Relaxed crystal structures

CoCu3Be8 (R3m), relaxed in r2SCAN:
{"group": "R3m", "cell": {"a": 4.195, "c": 20.559}, "sites": [["Co", "3a", 0, 0, 0.0625], ["Cu", "3a", 0, 0, 0.4384], ["Cu", "3a", 0, 0, 0.5633], ["Cu", "3a", 0, 0, 0.9376], ["Be", "3a", 0, 0, 0.251], ["Be", "3a", 0, 0, 0.7502], ["Be", "9b", 0.4988, 0.5012, 0.0022], ["Be", "9b", 0.5014, 0.4986, 0.499]]}

Cu3Be8Al (R3m), relaxed in r2SCAN:
{"group": "R3m", "cell": {"a": 4.267, "c": 20.869}, "sites": [["Al", "3a", 0, 0, 0.0625], ["Cu", "3a", 0, 0, 0.4369], ["Cu", "3a", 0, 0, 0.5622], ["Cu", "3a", 0, 0, 0.9375], ["Be", "3a", 0, 0, 0.2499], ["Be", "3a", 0, 0, 0.7496], ["Be", "9b", 0.5005, 0.4995, 0.9979], ["Be", "9b", 0.499, 0.501, 0.5013]]}

Cu2Be3B (R-3m), relaxed in PBEsol:
{"group": "R-3m", "cell": {"a": 4.189, "c": 9.765}, "sites": [["Cu", "6c", 0, 0, 0.126], ["B", "3b", 0, 0, 0.5], ["Be", "9e", 0.5, 0, 0]]}

Cu3Be8Si (P3m1), relaxed in r2SCAN:
{"group": "P3m1", "cell": {"a": 4.224, "c": 6.991}, "sites": [["Si", "1b", "1/3", "2/3", 0.0625], ["Cu", "1b", "1/3", "2/3", 0.453], ["Cu", "1c", "2/3", "1/3", 0.5708], ["Cu", "1c", "2/3", "1/3", 0.9554], ["Be", "1a", 0, 0, 0.0096], ["Be", "1a", 0, 0, 0.5092], ["Be", "3d", 0.8337, 0.1663, 0.2621], ["Be", "3d", 0.1662, 0.8338, 0.7586]]}

Cu3Be8Si (R3m), relaxed in r2SCAN:
{"group": "R3m", "cell": {"a": 4.253, "c": 20.609}, "sites": [["Si", "3a", 0, 0, 0.0625], ["Cu", "3a", 0, 0, 0.4369], ["Cu", "3a", 0, 0, 0.5622], ["Cu", "3a", 0, 0, 0.9389], ["Be", "3a", 0, 0, 0.25], ["Be", "3a", 0, 0, 0.75], ["Be", "9b", 0.5006, 0.4994, 0.9996], ["Be", "9b", 0.4994, 0.5006, 0.5004]]}

CuBe3 (R3m), relaxed in r2SCAN:
{"group": "R3m", "cell": {"a": 4.189, "c": 20.508}, "sites": [["Be", "3a", 0, 0, 0.0625], ["Cu", "3a", 0, 0, 0.4353], ["Cu", "3a", 0, 0, 0.5621], ["Cu", "3a", 0, 0, 0.9401], ["Be", "3a", 0, 0, 0.2499], ["Be", "3a", 0, 0, 0.7498], ["Be", "9b", 0.5, 0.5, 0.0001], ["Be", "9b", 0.5, 0.5, 0.4995]]}

Cu6Be17Ga (R3m), relaxed in r2SCAN:
{"group": "R3m", "cell": {"a": 4.231, "c": 41.416}, "sites": [["Ga", "3a", 0, 0, 0.969], ["Be", "3a", 0, 0, 0.7197], ["Cu", "3a", 0, 0, 0.0333], ["Cu", "3a", 0, 0, 0.2187], ["Cu", "3a", 0, 0, 0.2812], ["Cu", "3a", 0, 0, 0.4686], ["Cu", "3a", 0, 0, 0.5308], ["Cu", "3a", 0, 0, 0.7799], ["Be", "3a", 0, 0, 0.1251], ["Be", "3a", 0, 0, 0.376], ["Be", "3a", 0, 0, 0.6253], ["Be", "3a", 0, 0, 0.8745], ["Be", "9b", 0.501, 0.499, 0.002], ["Be", "9b", 0.4984, 0.5016, 0.2488], ["Be", "9b", 0.5001, 0.4999, 0.4997], ["Be", "9b", 0.5003, 0.4997, 0.7506]]}

Cu3Be8Zn (R3m), relaxed in r2SCAN:
{"group": "R3m", "cell": {"a": 4.251, "c": 20.813}, "sites": [["Zn", "3a", 0, 0, 0.0625], ["Cu", "3a", 0, 0, 0.4377], ["Cu", "3a", 0, 0, 0.5624], ["Cu", "3a", 0, 0, 0.9371], ["Be", "3a", 0, 0, 0.2497], ["Be", "3a", 0, 0, 0.7502], ["Be", "9b", 0.5004, 0.4996, 0.9984], ["Be", "9b", 0.4989, 0.5011, 0.5011]]}

CuBe3 (P-4m2), relaxed in r2SCAN:
{"group": "P-4m2", "cell": {"a": 4.187, "c": 5.925}, "sites": [["Be", "1a", 0, 0, 0], ["Cu", "1c", 0.5, 0.5, 0.5], ["Cu", "2g", 0, 0.5, 0.2404], ["Be", "4j", 0.25, 0, 0.3755], ["Be", "4k", 0.2504, 0.5, 0.8744]]}
